Relaxed point defects in Ba2Si2Se (C2/c)

Each is one defect in a periodic cell, named by the atoms that it adds and removes. Nearby atoms may have rearranged, and its site needn't be the most stable one. Unless it was free, the lattice is the bulk crystal's, which may come from another functional.

One Se vacancy (Ba24Se11Si24), relaxed in r2SCAN:
59
Lattice="8.1311 -4.6621 8.2403 -6.8988 -4.6621 -16.5584 26.8582 -4.6621 8.0845" pbc="T T T"
Si 0.858 -6.216 -11.329
Se 6.519 -7.896 -10.486
Si 0.665 -8.03 -9.635
Si 2.219 -6.242 -9.456
Ba -1.302 -5.639 -8.776
Ba 4.112 -8.443 -8.168
Ba 13.146 -8.311 -7.94
Si 9.607 -7.761 -7.257
Si 0.308 -3.095 -7.183
Se 5.26 -6.121 -6.174
Si 18.778 -10.617 -5.622
Si 9.44 -5.988 -5.515
Si 10.983 -7.789 -5.392
Si 1.64 -3.117 -5.283
Ba 7.428 -8.352 -4.708
Ba 16.445 -8.412 -4.446
Ba 22.236 -10.217 -4.18
Ba 12.853 -5.557 -4.098
Ba 12.528 -10.312 -3.762
Ba 3.168 -5.652 -3.657
Si 19.896 -8.022 -3.007
Se 23.419 -12.579 -2.213
Se 5.31 -7.924 -2.169
Se 14.016 -7.902 -2.126
Se 4.679 -3.26 -2.027
Si 18.174 -8.04 -1.473
Si 8.804 -3.333 -1.421
Ba 16.185 -5.681 -0.633
Ba 15.828 -10.168 -0.225
Ba 6.515 -5.556 -0.224
Ba 21.622 -8.418 -0.005
Ba 12.178 -3.675 0.009
Ba 11.887 -8.431 0.372
Si 19.276 -10.617 1.168
Si 10.023 -5.983 1.264
Se 23.419 -10.704 1.823
Se 22.825 -6.057 1.95
Se 4.686 -1.413 1.97
Si 8.255 -5.949 2.756
Ba 24.956 -8.325 3.457
Ba 15.529 -3.616 3.549
Ba 15.226 -8.498 3.872
Ba 5.881 -3.761 3.932
Ba 11.594 -5.549 4.318
Ba 20.676 -5.633 4.454
Si 26.482 -10.877 5.08
Si 17.067 -6.214 5.085
Si 18.645 -7.98 5.262
Si 9.288 -3.368 5.387
Se 22.787 -7.926 5.974
Si 18.445 -6.154 6.95
Si 27.839 -10.893 6.958
Ba 14.944 -5.629 7.684
Ba 23.971 -5.57 7.941
Ba 29.403 -8.345 8.568
Si 25.846 -7.781 9.249
Si 27.393 -5.974 9.391
Se 21.546 -6.043 10.254
Si 27.217 -7.759 11.116
